Relaxed point defects in N2Sr2F2KClCa2 (R3m)

Each is one defect in a periodic cell, named by the atoms that it adds and removes. Nearby atoms may have rearranged, and its site needn't be the most stable one. Unless it was free, the lattice is the bulk crystal's, which may come from another functional.

One interstitial Ca atom (Ca15Cl7F14K7N14Sr14, charge +2), loosely relaxed in r2SCAN:
71
Lattice="-7.417 -6.4233 0 1.8542 -9.6349 0 0 -2.1411 15.8772" pbc="T T T"
N -0.007 -6.433 0.047
N -5.471 -15.977 0.066
N -5.693 -9.605 0.062
N -3.681 -6.554 0.066
Sr -5.595 -11.772 1.443
Sr -3.71 -8.614 1.445
Sr 0.025 -8.555 1.443
Sr -1.854 -5.387 1.448
Sr -5.527 -5.332 1.442
Sr -0.048 -2.123 1.442
Sr -1.853 -11.784 1.741
F -5.544 -13.912 3.035
F -5.565 -7.499 3.024
F -1.857 -7.524 3.032
F -0.021 -4.272 3.033
F -3.704 -10.728 3.1
F -0.022 -10.702 3.104
F -3.696 -4.273 3.103
K -5.546 -16.055 4.684
K -3.742 -12.872 4.739
K -5.575 -9.628 4.684
K -1.857 -9.599 4.744
K -3.714 -6.446 4.681
K -0.004 -6.427 4.67
K -1.821 -3.233 4.739
Cl -3.707 -15.001 6.774
Cl -5.586 -11.777 6.755
Cl -1.855 -11.78 6.76
Cl -3.718 -8.564 6.766
Cl 0.017 -8.558 6.765
Cl -1.856 -5.377 6.766
Cl 0.004 -2.13 6.769
Ca -3.718 -10.71 8.735
Ca -5.558 -7.497 8.744
Ca 0.002 -4.278 8.74
Ca -5.569 -13.914 8.76
Ca -1.853 -13.921 8.753
Ca 0.006 -10.699 8.759
Ca -1.852 -7.507 8.757
N -5.562 -16.055 9.988
N -3.715 -12.84 9.975
N -5.564 -9.636 9.959
N -1.856 -9.639 9.981
N -3.711 -6.431 9.982
N -0.007 -6.426 9.983
N -1.847 -3.213 9.972
Sr -3.7 -14.987 11.318
Sr -5.581 -11.765 11.311
Sr -1.856 -11.786 11.31
Sr -3.715 -8.587 11.312
Sr -0.001 -8.568 11.346
Sr -1.858 -5.348 11.316
Sr 0.018 -2.138 11.313
F -1.849 -13.911 12.744
F -5.675 -13.815 13.214
F -3.869 -10.723 13.186
F 0.149 -10.657 13.214
F -1.884 -7.663 13.213
F -5.469 -7.628 13.191
F 0.062 -4.139 13.191
Ca -4.177 -12.609 14.592
Ca 0.432 -12.558 14.588
Ca -3.669 -6.963 14.584
Ca -5.525 -15.946 14.686
Ca -1.776 -9.732 14.681
Ca -5.567 -9.639 14.683
Ca -0.11 -6.452 14.683
Ca -1.857 -13.931 14.907
N -1.81 -11.862 15.848
N -1.946 -5.367 15.847
N -3.67 -14.91 15.855

F in place of one N atom (Ca14Cl7F15K7N13Sr14, charge +2), relaxed in r2SCAN:
70
Lattice="-7.417 -6.4233 0 1.8542 -9.6349 0 0 -2.1411 15.8772" pbc="T T T"
Sr -5.567 -11.782 1.386
Sr -1.853 -11.777 1.389
Sr -3.709 -8.567 1.383
Sr 0.006 -8.563 1.385
Sr -5.564 -5.356 1.379
Sr -1.855 -5.359 1.394
Sr 0.007 -2.149 1.386
F -5.566 -13.925 3.077
F -3.703 -10.703 3.08
F 0.016 -10.717 3.074
F -5.557 -7.488 3.073
F -1.865 -7.498 3.078
F -3.696 -4.277 3.082
F 0.005 -4.285 3.085
K -5.559 -16.063 4.649
K -3.718 -12.867 4.647
K -5.563 -9.618 4.649
K -1.824 -9.645 4.646
K -3.715 -6.409 4.666
K -0.006 -6.439 4.661
K -1.834 -3.211 4.669
Cl -1.89 -11.808 6.785
Cl -5.566 -11.73 6.789
Cl -3.661 -8.588 6.785
Cl -1.849 -5.354 6.81
Cl -3.748 -15.012 6.85
Cl 0.044 -8.588 6.853
Cl 0.009 -2.099 6.855
Ca -5.558 -13.741 8.722
Ca -0.154 -10.797 8.718
Ca -5.395 -7.581 8.718
Ca -1.871 -13.939 8.782
Ca -3.7 -10.71 8.813
Ca -1.826 -7.5 8.779
Ca -0.009 -4.259 8.787
F -5.576 -16.058 10.005
N -3.748 -12.883 10.01
N -1.8 -9.651 10.006
N -5.569 -9.583 10
N 0.038 -6.47 10.002
N -3.756 -6.432 10.008
N -1.84 -3.157 10.007
Sr -1.845 -5.352 11.399
Sr -3.639 -14.953 11.453
Sr -5.562 -11.779 11.451
Sr -1.853 -11.767 11.453
Sr -3.715 -8.569 11.451
Sr -0.073 -8.522 11.465
Sr 0.005 -2.23 11.453
F -5.563 -14.017 12.95
F 0.093 -10.659 12.946
F -5.641 -7.443 12.95
F -1.889 -13.965 12.97
F -3.712 -10.705 13.021
F -1.803 -7.494 12.978
F -0.023 -4.231 12.981
Ca -5.561 -16.057 14.666
Ca 0.019 -12.857 14.695
Ca -3.692 -12.845 14.691
Ca -5.559 -9.645 14.693
Ca -1.86 -9.633 14.686
Ca -3.714 -6.403 14.696
Ca -0.015 -6.439 14.696
N -5.561 -11.785 15.832
N -1.844 -11.774 15.837
N -3.706 -8.56 15.834
N -0.004 -8.567 15.848
N -1.852 -5.356 15.849
N 0.001 -2.145 15.847
N -3.708 -14.984 15.853

F in place of one K atom (Ca14Cl7F15K6N14Sr14, charge -2), loosely relaxed in r2SCAN:
70
Lattice="-7.417 -6.4233 0 1.8542 -9.6349 0 0 -2.1411 15.8772" pbc="T T T"
N -1.865 -3.225 -0.001
Sr -1.925 -11.825 1.347
Sr -5.582 -11.707 1.349
Sr -3.656 -8.596 1.351
Sr -1.865 -5.358 1.42
Sr 0.082 -8.63 1.491
Sr -5.685 -5.415 1.51
Sr -0.011 -2.027 1.499
F -5.598 -16.063 2.925
F -5.496 -13.437 2.991
F -0.445 -10.955 3.003
F -5.165 -7.733 2.998
F -3.711 -10.693 3.096
F -1.813 -7.478 3.091
F -3.717 -4.33 3.088
F -0.031 -4.266 3.092
K -3.703 -12.899 4.693
K -5.615 -9.58 4.683
K -1.773 -9.615 4.688
K 0.088 -6.545 4.684
K -3.813 -6.428 4.7
K -1.793 -3.119 4.705
Cl -5.552 -11.753 6.831
Cl -1.859 -11.778 6.841
Cl -3.691 -8.585 6.832
Cl -1.837 -5.359 6.777
Cl -3.718 -14.988 6.885
Cl 0.022 -8.584 6.891
Cl 0.014 -2.123 6.895
Ca -5.552 -13.923 8.826
Ca -1.852 -13.927 8.824
Ca -3.7 -10.709 8.847
Ca 0.018 -10.706 8.833
Ca -5.562 -7.484 8.832
Ca -1.839 -7.492 8.814
Ca 0.002 -4.274 8.833
N -3.698 -12.851 10.046
N -1.844 -9.625 10.033
N -3.701 -6.424 10.038
N 0.003 -6.427 10.033
N -5.561 -16.06 10.071
N -5.565 -9.631 10.053
N -1.848 -3.213 10.054
Sr -3.705 -14.997 11.442
Sr -5.563 -11.78 11.43
Sr -1.848 -11.763 11.432
Sr -3.697 -8.57 11.428
Sr 0.004 -8.561 11.444
Sr -1.848 -5.362 11.424
Sr 0.004 -2.139 11.457
F -1.86 -13.904 13.041
F -0.03 -4.348 13.05
F -5.546 -13.896 13.052
F -3.703 -10.719 13.053
F -0.04 -10.65 13.056
F -5.482 -7.498 13.053
F -1.854 -7.491 13.06
Ca -3.712 -12.849 14.634
Ca -5.589 -16.062 14.677
Ca -0.001 -12.876 14.677
Ca -5.562 -9.617 14.687
Ca -1.811 -9.642 14.702
Ca -3.751 -6.472 14.707
Ca -0.034 -6.371 14.705
N -0.014 -2.145 15.72
N -3.76 -15.001 15.808
N -1.826 -11.804 15.817
N -5.558 -11.738 15.813
N -3.705 -8.563 15.875
N -0.014 -8.561 15.872

F in place of one Sr atom (Ca14Cl7F15K7N14Sr13, charge -1, atomic moments summing to 1.4 μB), loosely relaxed in r2SCAN:
70
Lattice="-7.417 -6.4233 0 1.8542 -9.6349 0 0 -2.1411 15.8772" pbc="T T T"
N -3.706 -12.844 0.01
N -1.852 -9.632 0.022
N 1.85 -9.64 0.021
N -3.711 -6.419 0.006
N 0.004 -6.422 0.022
N -1.858 -3.218 0.007
Sr -5.561 -11.772 1.369
Sr -1.861 -11.775 1.372
Sr -3.715 -8.57 1.368
Sr 0.001 -8.565 1.395
Sr -5.567 -5.361 1.375
Sr -1.848 -5.352 1.378
Sr -0.001 -2.152 1.369
F -5.546 -13.919 3.093
F -3.722 -10.686 3.087
F 0.002 -10.703 3.097
F -5.569 -7.496 3.084
F -1.859 -7.504 3.092
F -3.701 -4.276 3.093
F -0.005 -4.285 3.085
K -5.562 -16.061 4.682
K -3.694 -12.821 4.657
K -5.597 -9.627 4.662
K -1.858 -9.636 4.682
K -3.714 -6.422 4.658
K 0.01 -6.445 4.654
K -1.852 -3.207 4.675
Cl -3.709 -14.946 6.748
Cl -5.563 -11.774 6.726
Cl -3.753 -8.583 6.742
Cl -1.826 -5.38 6.74
Cl -1.844 -11.758 6.785
Cl 0.006 -8.575 6.78
Cl -0.021 -2.143 6.788
Ca -1.979 -7.619 8.772
Ca -5.609 -7.317 8.762
Ca -3.557 -4.344 8.775
Ca -5.596 -13.758 8.946
Ca -3.751 -10.8 8.909
Ca 0.001 -10.703 8.852
Ca 0.072 -4.342 8.909
N -3.374 -13.021 9.906
F -5.558 -11.712 9.868
N -5.541 -9.27 9.898
N -0.354 -6.582 9.9
N -5.596 -15.982 10.042
N -1.891 -9.71 10.057
N -3.732 -6.46 10.052
N -1.772 -3.219 10.057
Sr -3.725 -14.954 11.426
Sr -1.876 -11.79 11.447
Sr -3.699 -8.594 11.446
Sr -0.001 -8.516 11.423
Sr -1.813 -5.354 11.438
Sr 0 -2.126 11.439
F -1.906 -13.925 13.137
F 0.005 -10.703 13.133
F -5.538 -7.531 13.137
F -1.841 -7.453 13.139
F -5.583 -14.157 13.207
F -3.493 -10.6 13.207
F -0.196 -4.126 13.194
Ca -3.719 -12.837 14.627
Ca -5.569 -9.651 14.628
Ca 0.014 -6.422 14.623
Ca -5.568 -16.052 14.665
Ca 0.008 -12.848 14.667
Ca -1.85 -9.651 14.667
Ca -3.712 -6.42 14.669
N -5.566 -11.776 15.852

F in place of one Sr atom (Ca14Cl7F15K7N14Sr13, charge -3), loosely relaxed in r2SCAN:
70
Lattice="-7.417 -6.4233 0 1.8542 -9.6349 0 0 -2.1411 15.8772" pbc="T T T"
N -3.708 -6.437 0.008
Sr -1.907 -11.804 1.344
Sr -3.78 -8.682 1.346
Sr 0.02 -8.536 1.346
Sr -5.608 -5.267 1.347
Sr -1.746 -5.387 1.351
Sr 0.038 -2.213 1.351
F -5.509 -7.58 3.046
F -3.818 -4.289 3.045
F -5.598 -14.5 3.132
F -5.56 -11.717 3.145
F 0.014 -10.704 3.07
F -3.134 -10.441 3.136
F -1.803 -7.416 3.051
F -0.538 -3.97 3.137
K -3.851 -12.774 4.448
K 0.129 -6.328 4.448
K -5.553 -9.756 4.501
K -3.703 -6.419 4.542
K -5.498 -16.325 4.696
K -1.632 -9.435 4.715
K -2.14 -3.113 4.703
Cl -1.845 -5.379 6.742
Cl -3.684 -14.956 6.75
Cl -1.957 -11.69 6.84
Cl -3.732 -8.541 6.757
Cl 0.131 -8.509 6.849
Cl -0.033 -2.246 6.836
Cl -5.564 -11.778 6.856
Ca -1.858 -13.91 8.799
Ca -3.727 -10.704 8.822
Ca -0.001 -10.695 8.812
Ca -5.577 -7.48 8.797
Ca -1.839 -7.482 8.795
Ca 0.003 -4.298 8.817
Ca -5.554 -13.898 8.854
N -5.559 -16.042 10.021
N -3.722 -12.85 10.037
N -5.572 -9.637 9.986
N -1.839 -9.611 9.974
N -3.721 -6.411 9.962
N 0.002 -6.428 10.038
N -1.867 -3.209 9.954
Sr -1.856 -11.776 11.403
Sr -3.71 -8.561 11.37
Sr -1.853 -5.339 11.404
Sr -0.016 -2.136 11.404
Sr -3.693 -14.998 11.453
Sr -5.568 -11.753 11.469
Sr -0.013 -8.567 11.457
F -1.762 -13.893 12.915
F -0.04 -10.794 12.92
F -3.633 -10.603 12.909
F -5.525 -7.608 12.915
F -1.975 -7.465 12.905
F -0.078 -4.195 12.919
F -5.561 -13.927 13.035
Ca -1.961 -9.742 14.645
Ca -5.577 -9.515 14.642
Ca -3.575 -6.491 14.642
Ca 0.003 -12.869 14.665
Ca -5.583 -15.946 14.765
Ca -3.808 -12.957 14.77
Ca 0.128 -6.501 14.764
N -3.531 -15.118 15.62
N -5.558 -11.59 15.613
N -0.18 -8.682 15.628
N -1.884 -11.851 15.816
N 1.822 -11.744 15.821
N -1.782 -5.367 15.816

F in place of one Sr atom (Ca14Cl7F15K7N14Sr13, charge -2, atomic moments summing to 0.7 μB), relaxed in r2SCAN:
70
Lattice="-7.417 -6.4233 0 1.8542 -9.6349 0 0 -2.1411 15.8772" pbc="T T T"
N -3.726 -6.397 0.005
Sr -1.858 -11.755 1.396
Sr -3.77 -8.675 1.358
Sr 0.034 -8.522 1.364
Sr -1.738 -5.383 1.366
Sr -5.617 -5.329 1.38
Sr 0.049 -2.223 1.355
F -0.005 -10.722 3.032
F -5.516 -7.558 3.01
F -1.812 -7.413 3.03
F -3.816 -4.291 3.017
F -5.581 -14.531 3.131
F -5.539 -11.756 3.059
F -3.135 -10.424 3.132
F -0.527 -3.966 3.129
K 0.149 -6.326 4.447
K -3.849 -12.775 4.462
K -5.549 -9.786 4.467
K -3.707 -6.419 4.578
K -5.51 -16.346 4.728
K -1.631 -9.43 4.744
K -2.137 -3.131 4.732
Cl -3.693 -14.956 6.735
Cl -3.746 -8.55 6.74
Cl -1.837 -5.393 6.739
Cl -5.562 -11.774 6.835
Cl -1.946 -11.693 6.831
Cl 0.123 -8.511 6.837
Cl -0.028 -2.255 6.827
Ca -5.544 -13.895 8.832
Ca -1.866 -13.91 8.786
Ca -3.732 -10.698 8.804
Ca -0.003 -10.69 8.799
Ca -5.572 -7.482 8.785
Ca -1.85 -7.492 8.792
Ca 0 -4.295 8.805
N -5.565 -16.043 10.018
N -3.717 -12.832 10.043
N -5.57 -9.635 10.005
N -1.852 -9.623 9.999
N -3.717 -6.411 9.973
N -0.002 -6.423 10.036
N -1.873 -3.208 9.972
Sr -3.7 -14.989 11.422
Sr -1.847 -11.779 11.403
Sr -3.716 -8.551 11.38
Sr -0.017 -8.559 11.429
Sr -1.861 -5.339 11.409
Sr -0.015 -2.142 11.391
Sr -5.578 -11.757 11.451
F -1.808 -13.914 13.001
F 0.009 -10.763 12.982
F -3.636 -10.648 12.972
F -5.549 -7.541 12.991
F -2.003 -7.454 12.979
F -0.069 -4.191 12.966
F -5.554 -13.93 13.058
Ca -1.943 -9.708 14.633
Ca -5.581 -9.542 14.618
Ca -3.58 -6.49 14.648
Ca -5.657 -16.057 14.654
Ca 0.012 -12.866 14.652
Ca -3.757 -12.836 14.661
Ca 0.15 -6.511 14.756
N -3.593 -15.074 15.626
N -5.523 -11.617 15.617
N -0.14 -8.689 15.62
N -1.887 -11.839 15.81
N 1.833 -11.752 15.821
N -1.821 -5.37 15.823

F in place of one Ca atom (Ca13Cl7F15K7N14Sr14, charge +1), relaxed in r2SCAN:
70
Lattice="-7.417 -6.4233 0 1.8542 -9.6349 0 0 -2.1411 15.8772" pbc="T T T"
F -5.451 -13.748 0.011
N -3.243 -12.706 0.037
N -0.389 -6.21 0.03
Sr 0.113 -8.441 1.149
Sr -5.652 -5.315 1.224
Sr -5.551 -11.82 1.303
Sr -3.695 -8.536 1.374
Sr -1.731 -11.582 1.509
Sr -2.028 -5.277 1.471
Sr 0.047 -2.256 1.499
F -5.563 -13.917 3.022
F -3.721 -10.682 3.047
F -5.562 -7.499 3.038
F -1.89 -7.47 3.041
F 0.057 -10.722 3.128
F -3.741 -4.251 3.109
F 0.015 -4.335 3.08
K -5.537 -16.035 4.648
K -0.007 -6.461 4.644
K -3.735 -12.836 4.653
K -5.552 -9.643 4.675
K -1.839 -9.604 4.661
K -3.738 -6.418 4.666
K -1.843 -3.228 4.718
Cl -3.713 -14.98 6.797
Cl -5.582 -11.786 6.784
Cl -1.86 -11.772 6.784
Cl -3.703 -8.56 6.789
Cl 0.014 -8.58 6.792
Cl -1.853 -5.374 6.791
Cl 0.01 -2.124 6.79
Ca -5.57 -13.933 8.797
Ca -1.862 -13.937 8.782
Ca -3.714 -10.713 8.753
Ca 0.021 -10.706 8.804
Ca -5.566 -7.488 8.793
Ca -1.825 -7.508 8.783
Ca 0.002 -4.266 8.784
N -3.731 -12.858 9.977
N -5.574 -9.605 9.992
N -1.839 -9.641 9.984
N -3.719 -6.409 9.998
N -0.011 -6.428 10.013
N -1.838 -3.206 10.005
N -5.559 -16.053 10.052
Sr -5.572 -11.752 11.382
Sr -1.874 -11.787 11.37
Sr -3.695 -8.561 11.37
Sr -1.867 -5.342 11.39
Sr -3.735 -14.988 11.481
Sr 0.021 -8.578 11.478
Sr -0.008 -2.099 11.485
F -1.846 -13.917 13.042
F -5.554 -13.631 13.022
F -0.268 -10.813 13.008
F -5.305 -7.591 12.999
F -1.861 -7.457 13.047
F 0.001 -4.306 13.04
F -3.723 -10.707 13.063
Ca -3.669 -6.487 14.546
Ca -3.685 -12.828 14.62
Ca -0.065 -12.838 14.593
Ca -5.57 -9.701 14.599
Ca -1.903 -9.638 14.577
Ca 0.001 -6.386 14.623
N -1.857 -11.712 15.833
N -3.758 -8.562 15.81
N -1.903 -5.264 15.85
N -5.54 -11.83 15.867
N -0.036 -2.555 15.873

F in place of one Ca atom (Ca13Cl7F15K7N14Sr14, charge -1, atomic moments summing to 1.4 μB), relaxed in r2SCAN:
70
Lattice="-7.417 -6.4233 0 1.8542 -9.6349 0 0 -2.1411 15.8772" pbc="T T T"
F -5.363 -14.045 0.017
N -3.32 -12.656 0.058
N -0.363 -6.199 0.06
N -0.013 -0.44 0.072
Sr -5.58 -11.951 1.12
Sr 0.106 -8.426 1.127
Sr -3.68 -8.588 1.345
Sr -5.586 -5.376 1.309
Sr -1.713 -11.633 1.437
Sr -2.009 -5.312 1.422
Sr 0.041 -2.364 1.406
F -5.583 -13.915 3.047
F 0.02 -10.761 3.132
F -3.669 -10.649 3.091
F -5.539 -7.49 3.054
F -1.892 -7.5 3.078
F -3.799 -4.264 3.129
F -0.016 -4.285 3.128
K -5.558 -16.055 4.6
K -3.761 -12.802 4.618
K -5.549 -9.639 4.633
K -1.824 -9.612 4.645
K -0.016 -6.443 4.604
K -3.727 -6.422 4.654
K -1.884 -3.241 4.69
Cl -3.725 -14.973 6.744
Cl 0.004 -2.128 6.748
Cl -5.6 -11.772 6.757
Cl -1.876 -11.77 6.754
Cl -3.71 -8.561 6.76
Cl 0.016 -8.562 6.759
Cl -1.854 -5.377 6.766
Ca -5.57 -13.924 8.814
Ca -1.871 -13.923 8.8
Ca -3.712 -10.709 8.782
Ca 0.006 -10.701 8.81
Ca -5.568 -7.48 8.81
Ca -1.836 -7.501 8.809
Ca -0.012 -4.263 8.803
N -5.566 -16.058 10.028
N -3.729 -12.858 9.977
N -5.572 -9.613 9.972
N -1.837 -9.639 9.985
N -3.717 -6.409 9.995
N -0.01 -6.432 10.006
N -1.849 -3.208 9.995
Sr -5.575 -11.76 11.374
Sr -1.872 -11.784 11.368
Sr -3.7 -8.569 11.368
Sr -1.857 -5.352 11.379
Sr -3.738 -15.001 11.459
Sr 0.033 -8.585 11.457
Sr -0.002 -2.111 11.456
F -1.855 -13.916 13.044
F -5.521 -13.663 12.998
F -0.214 -10.855 12.997
F -5.323 -7.604 13.009
F -0.025 -4.244 13.03
F -3.746 -10.717 13.057
F -1.853 -7.479 13.058
Ca -0.051 -12.894 14.587
Ca -3.674 -12.78 14.587
Ca -5.533 -9.705 14.605
Ca -1.852 -9.573 14.635
Ca -3.67 -6.47 14.611
Ca -0.048 -6.459 14.632
N -5.512 -11.834 15.822
N -1.828 -11.734 15.81
N -3.807 -8.579 15.83
N -1.888 -5.312 15.825

F in place of one Ca atom (Ca13Cl7F15K7N14Sr14, charge -3), loosely relaxed in r2SCAN:
70
Lattice="-7.417 -6.4233 0 1.8542 -9.6349 0 0 -2.1411 15.8772" pbc="T T T"
N -3.256 -12.592 0.114
N -0.457 -6.173 0.134
N 0.004 -0.54 0.137
Sr -5.52 -12.008 1.026
Sr 0.167 -8.438 1.025
Sr -5.781 -5.288 1.006
Sr -3.715 -8.578 1.332
Sr -1.642 -11.592 1.421
Sr -2.14 -5.283 1.423
Sr 0.06 -2.438 1.43
F -5.556 -13.924 3.018
F -3.651 -10.608 3.148
F -1.975 -7.503 3.147
F -5.483 -7.606 3.161
F 0.041 -10.753 3.296
F -0.054 -4.301 3.305
F -3.676 -4.204 3.296
K -5.483 -16.057 4.535
K -3.751 -12.79 4.546
K -0.027 -6.498 4.543
K -1.823 -9.607 4.644
K -3.744 -6.4 4.647
K -5.543 -9.685 4.652
K -1.843 -3.209 4.771
Cl -3.714 -14.947 6.771
Cl -5.601 -11.799 6.772
Cl -1.899 -11.768 6.792
Cl -3.705 -8.56 6.795
Cl 0.039 -8.589 6.77
Cl -1.838 -5.399 6.797
Cl 0.043 -2.102 6.803
Ca -5.564 -13.913 8.833
Ca -1.868 -13.929 8.834
Ca -3.708 -10.704 8.815
Ca 0.004 -10.705 8.838
Ca -5.56 -7.481 8.845
Ca -1.831 -7.495 8.836
Ca -0.01 -4.265 8.835
N -5.567 -16.05 10.007
N -3.723 -12.848 9.984
N -5.566 -9.624 9.98
N -1.843 -9.636 9.98
N -3.702 -6.415 10
N -0.005 -6.422 10.006
N -1.856 -3.216 9.994
Sr -5.567 -11.76 11.415
Sr -1.868 -11.781 11.407
Sr -3.696 -8.572 11.407
Sr -1.855 -5.35 11.413
Sr -3.751 -15.004 11.481
Sr 0.038 -8.593 11.486
Sr 0.004 -2.087 11.48
F -5.581 -13.751 12.857
F -0.143 -10.798 12.857
F -3.709 -10.706 12.935
F -5.404 -7.549 12.852
F -1.898 -13.956 12.97
F -1.799 -7.509 12.969
F -0.019 -4.211 12.975
Ca -3.569 -12.859 14.668
Ca 0.112 -12.902 14.685
Ca -5.638 -9.776 14.677
Ca -1.917 -9.526 14.666
Ca -0.1 -6.516 14.672
Ca -3.722 -6.316 14.663
F -5.574 -16.07 15.498
N -5.494 -11.908 15.789
N -1.797 -11.658 15.791
N -3.846 -8.586 15.78
N -1.856 -5.368 15.79

F in place of one Ca atom (Ca13Cl7F15K7N14Sr14, charge -2, atomic moments summing to 0.7 μB), relaxed in r2SCAN:
70
Lattice="-7.417 -6.4233 0 1.8542 -9.6349 0 0 -2.1411 15.8772" pbc="T T T"
N -3.304 -12.637 0.071
N -0.408 -6.197 0.079
N -0.014 -0.505 0.109
Sr -5.542 -12.053 0.992
Sr 0.049 -8.449 1.17
Sr -5.654 -5.302 1.171
Sr -3.705 -8.599 1.331
Sr -1.706 -11.645 1.422
Sr -2.068 -5.288 1.402
Sr 0.059 -2.418 1.431
F -5.567 -13.904 3.037
F -3.633 -10.599 3.141
F -5.515 -7.542 3.1
F -1.887 -7.507 3.098
F 0.059 -10.708 3.204
F -3.761 -4.256 3.199
F -0.08 -4.253 3.226
K -5.501 -16.039 4.585
K -3.755 -12.781 4.586
K -5.55 -9.653 4.638
K -3.72 -6.425 4.636
K -0.009 -6.435 4.58
K -1.807 -9.598 4.662
K -1.896 -3.192 4.718
Cl -3.703 -14.953 6.757
Cl -5.592 -11.781 6.765
Cl -1.889 -11.759 6.786
Cl -3.707 -8.553 6.773
Cl 0.041 -8.553 6.765
Cl -1.847 -5.372 6.773
Cl 0.012 -2.11 6.768
Ca -5.565 -13.913 8.823
Ca -1.865 -13.922 8.818
Ca -3.716 -10.702 8.799
Ca 0.013 -10.699 8.824
Ca -5.563 -7.48 8.819
Ca -1.831 -7.497 8.82
Ca 0.001 -4.258 8.814
N -5.558 -16.049 10.011
N -3.722 -12.853 9.985
N -5.564 -9.611 9.977
N -1.837 -9.64 9.982
N -3.709 -6.408 9.999
N -0.009 -6.422 10.004
N -1.847 -3.212 9.992
Sr -5.566 -11.757 11.397
Sr -1.868 -11.78 11.391
Sr -3.691 -8.564 11.393
Sr -1.853 -5.349 11.399
Sr -3.744 -15.005 11.476
Sr 0.04 -8.586 11.475
Sr 0.004 -2.098 11.47
F -5.564 -13.716 12.915
F -0.159 -10.854 12.93
F -5.376 -7.584 12.924
F -1.86 -13.927 13.022
F -3.74 -10.683 13.001
F -1.809 -7.497 13.006
F -0.012 -4.224 13.002
Ca -3.608 -12.874 14.649
Ca -0.012 -12.879 14.626
Ca -5.54 -9.751 14.618
Ca -1.883 -9.554 14.648
Ca -0.079 -6.477 14.643
Ca -3.737 -6.361 14.651
F -5.569 -16.345 15.735
N -5.51 -11.856 15.803
N -1.805 -11.691 15.805
N -3.828 -8.591 15.808
N -1.832 -5.312 15.801

Cl in place of one N atom (Ca14Cl8F14K7N13Sr14, charge +2), relaxed in r2SCAN:
70
Lattice="-7.417 -6.4233 0 1.8542 -9.6349 0 0 -2.1411 15.8772" pbc="T T T"
N -1.853 -3.215 0.002
Sr -5.567 -11.79 1.379
Sr -1.858 -11.783 1.407
Sr -3.705 -8.565 1.408
Sr 0.011 -8.564 1.374
Sr -5.572 -5.35 1.376
Sr -1.853 -5.363 1.407
Sr 0.003 -2.14 1.4
F -5.592 -13.935 3.06
F -3.709 -10.706 3.074
F 0.034 -10.72 3.067
F -5.558 -7.465 3.066
F -1.857 -7.499 3.079
F -3.707 -4.277 3.079
F 0.008 -4.293 3.077
K -3.753 -12.875 4.614
K -1.803 -9.662 4.619
K -5.566 -9.59 4.619
K -5.558 -16.06 4.657
K -3.708 -6.404 4.661
K -0.012 -6.435 4.661
K -1.834 -3.221 4.66
Cl -1.94 -11.84 6.743
Cl -5.569 -11.674 6.744
Cl -3.606 -8.608 6.742
Cl -3.738 -15.012 6.835
Cl 0.037 -8.583 6.833
Cl -1.85 -5.355 6.813
Cl 0.002 -2.102 6.832
Ca -5.561 -13.611 8.666
Ca -0.26 -10.862 8.665
Ca -5.293 -7.65 8.667
Ca -1.882 -13.961 8.779
Ca -3.705 -10.706 8.822
Ca -1.795 -7.501 8.783
Ca -0.016 -4.23 8.779
Cl -5.561 -16.058 9.881
N -3.722 -12.865 10.007
N -5.565 -9.616 10.012
N -1.826 -9.642 10.008
N -3.735 -6.437 10.007
N 0.028 -6.433 10.011
N -1.851 -3.184 10.013
Sr -1.855 -5.356 11.396
Sr -3.527 -14.89 11.53
Sr -5.539 -11.819 11.455
Sr -1.828 -11.744 11.452
Sr -3.747 -8.561 11.452
Sr -0.172 -8.459 11.529
Sr 0 -2.346 11.529
F -5.555 -14.017 12.95
F 0.081 -10.653 12.946
F -1.798 -13.898 13.03
F -3.705 -10.703 13.036
F -1.895 -7.454 13.028
F -5.637 -7.45 12.951
F -0.013 -4.343 13.025
Ca -5.561 -16.058 14.656
Ca -0.004 -12.869 14.709
Ca -3.699 -12.828 14.709
Ca -5.547 -9.655 14.705
Ca -1.875 -9.642 14.71
Ca -3.689 -6.421 14.709
Ca -0.013 -6.411 14.71
N -3.7 -14.982 15.84
N -0.01 -8.562 15.836
N 0.004 -2.152 15.833
N -5.56 -11.781 15.858
N -1.85 -11.778 15.858
N -3.712 -8.563 15.856

Cl in place of one K atom (Ca14Cl8F14K6N14Sr14, charge -2), loosely relaxed in r2SCAN:
70
Lattice="-7.417 -6.4233 0 1.8542 -9.6349 0 0 -2.1411 15.8772" pbc="T T T"
Sr -1.94 -11.839 1.3
Sr -5.573 -11.681 1.305
Sr -3.618 -8.611 1.304
Sr -1.857 -5.36 1.408
Sr 0.049 -8.599 1.477
Sr -5.616 -5.389 1.476
Sr 0.001 -2.082 1.476
F -5.535 -13.487 2.82
F -0.392 -10.91 2.817
F -5.187 -7.719 2.823
F -3.709 -10.704 3.062
F -1.829 -7.495 3.069
F -3.72 -4.307 3.066
F -0.014 -4.264 3.066
Cl -5.571 -16.068 4.074
K -3.802 -13.002 4.67
K -1.667 -9.639 4.673
K -5.649 -9.473 4.669
K 0.122 -6.632 4.673
K -3.938 -6.422 4.681
K -1.734 -3.007 4.678
Cl -1.851 -5.355 6.701
Cl -1.883 -11.8 6.788
Cl -5.565 -11.738 6.792
Cl -3.674 -8.583 6.793
Cl -3.704 -14.977 6.949
Cl -0.006 -8.563 6.952
Cl 0.011 -2.152 6.954
Ca -5.556 -13.926 8.821
Ca -1.855 -13.922 8.817
Ca -3.701 -10.711 8.822
Ca 0.008 -10.701 8.819
Ca -5.563 -7.485 8.827
Ca -1.846 -7.49 8.821
Ca -0.01 -4.281 8.822
N -5.554 -9.643 10.039
N -1.857 -9.638 10.047
N 0.004 -6.42 10.047
N -1.863 -3.212 10.05
N -5.566 -16.058 10.077
N -3.708 -12.839 10.056
N -3.702 -6.42 10.052
Sr -3.708 -14.992 11.439
Sr -5.565 -11.771 11.436
Sr -1.855 -11.774 11.437
Sr -3.705 -8.573 11.428
Sr -0.003 -8.559 11.439
Sr -1.85 -5.354 11.43
Sr 0.007 -2.15 11.432
F -5.56 -13.904 13.048
F -1.856 -13.918 13.047
F -3.703 -10.709 13.056
F 0.026 -10.685 13.07
F -5.549 -7.532 13.072
F -1.856 -7.492 13.071
F -0.033 -4.273 13.078
Ca -3.706 -12.85 14.592
Ca -5.592 -16.076 14.678
Ca 0.026 -12.868 14.683
Ca -5.563 -9.608 14.685
Ca -1.806 -9.64 14.673
Ca -3.734 -6.466 14.677
Ca -0.022 -6.384 14.674
N -3.76 -15.011 15.761
N -1.812 -11.809 15.765
N -5.553 -11.73 15.767
N -3.695 -8.554 15.844
N -0.018 -8.562 15.846
N -1.847 -5.375 15.848
N -0.003 -2.142 15.873
